Relaxed crystal structures

RaGaSiH (P3m1), relaxed in r2SCAN:
{"group": "P3m1", "cell": {"a": 4.323, "c": 5.468}, "sites": [["Ra", "1a", 0, 0, 0], ["Ga", "1b", "1/3", "2/3", 0.4623], ["Si", "1c", "2/3", "1/3", 0.5436], ["H", "1b", "1/3", "2/3", 0.1472]]}

RaGaGeH (P3m1), relaxed in r2SCAN:
{"group": "P3m1", "cell": {"a": 4.387, "c": 5.452}, "sites": [["Ra", "1a", 0, 0, 0], ["Ga", "1b", "1/3", "2/3", 0.4575], ["Ge", "1c", "2/3", "1/3", 0.5528], ["H", "1b", "1/3", "2/3", 0.1433]]}

Ra2GaSi3H (P3m1), relaxed in r2SCAN:
{"group": "P3m1", "cell": {"a": 4.224, "c": 11.078}, "sites": [["Ra", "1a", 0, 0, 0], ["Ra", "1a", 0, 0, 0.5008], ["H", "1b", "1/3", "2/3", 0.0801], ["Ga", "1b", "1/3", "2/3", 0.2345], ["Si", "1c", "2/3", "1/3", 0.276], ["Si", "1b", "1/3", "2/3", 0.713], ["Si", "1c", "2/3", "1/3", 0.7797]]}

RaGaSiH (P63mc), relaxed in r2SCAN:
{"group": "P6_3mc", "cell": {"a": 4.285, "c": 11.085}, "sites": [["Ra", "2a", 0, 0, 0], ["Ga", "2b", "1/3", "2/3", 0.2331], ["Si", "2b", "2/3", "1/3", 0.273], ["H", "2b", "1/3", "2/3", 0.0785]]}

RaGaBO4 (I-4), relaxed in r2SCAN:
{"group": "I-4", "cell": {"a": 5.273, "c": 7.405}, "sites": [["B", "2a", 0, 0, 0], ["Ga", "2c", 0, 0.5, 0.25], ["Ra", "2d", 0, 0.5, 0.75], ["O", "8g", 0.0729, 0.2229, 0.1105]]}

RaGaBO4 (I-4), relaxed in r2SCAN:
{"group": "I-4", "cell": {"a": 5.304, "c": 7.132}, "sites": [["B", "2a", 0, 0, 0], ["Ga", "2c", 0, 0.5, 0.25], ["Ra", "2b", 0, 0, 0.5], ["O", "8g", 0.0869, 0.2143, 0.1198]]}

RaGa2O4 (I-4), relaxed in r2SCAN:
{"group": "I-4", "cell": {"a": 5.658, "c": 7.59}, "sites": [["Ga", "2a", 0, 0, 0], ["Ga", "2c", 0, 0.5, 0.25], ["Ra", "2b", 0, 0, 0.5], ["O", "8g", 0.1226, 0.2428, 0.1339]]}

RaGaReN4 (I-4), relaxed in r2SCAN:
{"group": "I-4", "cell": {"a": 5.758, "c": 7.961}, "sites": [["Re", "2a", 0, 0, 0], ["Ga", "2c", 0, 0.5, 0.25], ["Ra", "2b", 0, 0, 0.5], ["N", "8g", 0.1015, 0.2363, 0.1287]]}

RaGaReN4 (I-4), relaxed in r2SCAN:
{"group": "I-4", "cell": {"a": 5.758, "c": 8.292}, "sites": [["Re", "2a", 0, 0, 0], ["Ga", "2c", 0, 0.5, 0.25], ["Ra", "2d", 0, 0.5, 0.75], ["N", "8g", 0.0941, 0.2424, 0.1209]]}

RaMnGaN4 (I-4), relaxed in r2SCAN:
{"group": "I-4", "cell": {"a": 5.657, "c": 7.496}, "sites": [["Mn", "2a", 0, 0, 0], ["Ga", "2c", 0, 0.5, 0.25], ["Ra", "2b", 0, 0, 0.5], ["N", "8g", 0.0971, 0.2219, 0.1293]]}

RaGaH3 (R3m), relaxed in r2SCAN:
{"group": "R3m", "cell": {"a": 6.109, "c": 7.691}, "sites": [["Ra", "3a", 0, 0, 0], ["Ga", "3a", 0, 0, 0.5422], ["H", "9b", 0.1332, 0.8668, 0.4203]]}

RaGaGe3H (R3m), relaxed in r2SCAN:
{"group": "R3m", "cell": {"a": 4.256, "c": 26.286}, "sites": [["Ra", "3a", 0, 0, 0], ["H", "3a", 0, 0, 0.6988], ["Ga", "3a", 0, 0, 0.7645], ["Ge", "3a", 0, 0, 0.4474], ["Ge", "3a", 0, 0, 0.5419], ["Ge", "3a", 0, 0, 0.2419]]}

RaGaReN4 (I-4), relaxed in PBEsol:
{"group": "I-4", "cell": {"a": 5.732, "c": 7.87}, "sites": [["Re", "2a", 0, 0, 0], ["Ga", "2c", 0, 0.5, 0.25], ["Ra", "2b", 0, 0, 0.5], ["N", "8g", 0.1086, 0.2351, 0.1301]]}

Ra2GaPN4 (I-4), relaxed in r2SCAN:
{"group": "I-4", "cell": {"a": 5.755, "c": 7.578}, "sites": [["P", "2a", 0, 0, 0], ["Ga", "2c", 0, 0.5, 0.25], ["Ra", "2b", 0, 0, 0.5], ["Ra", "2d", 0, 0.5, 0.75], ["N", "8g", 0.0965, 0.2239, 0.1192]]}
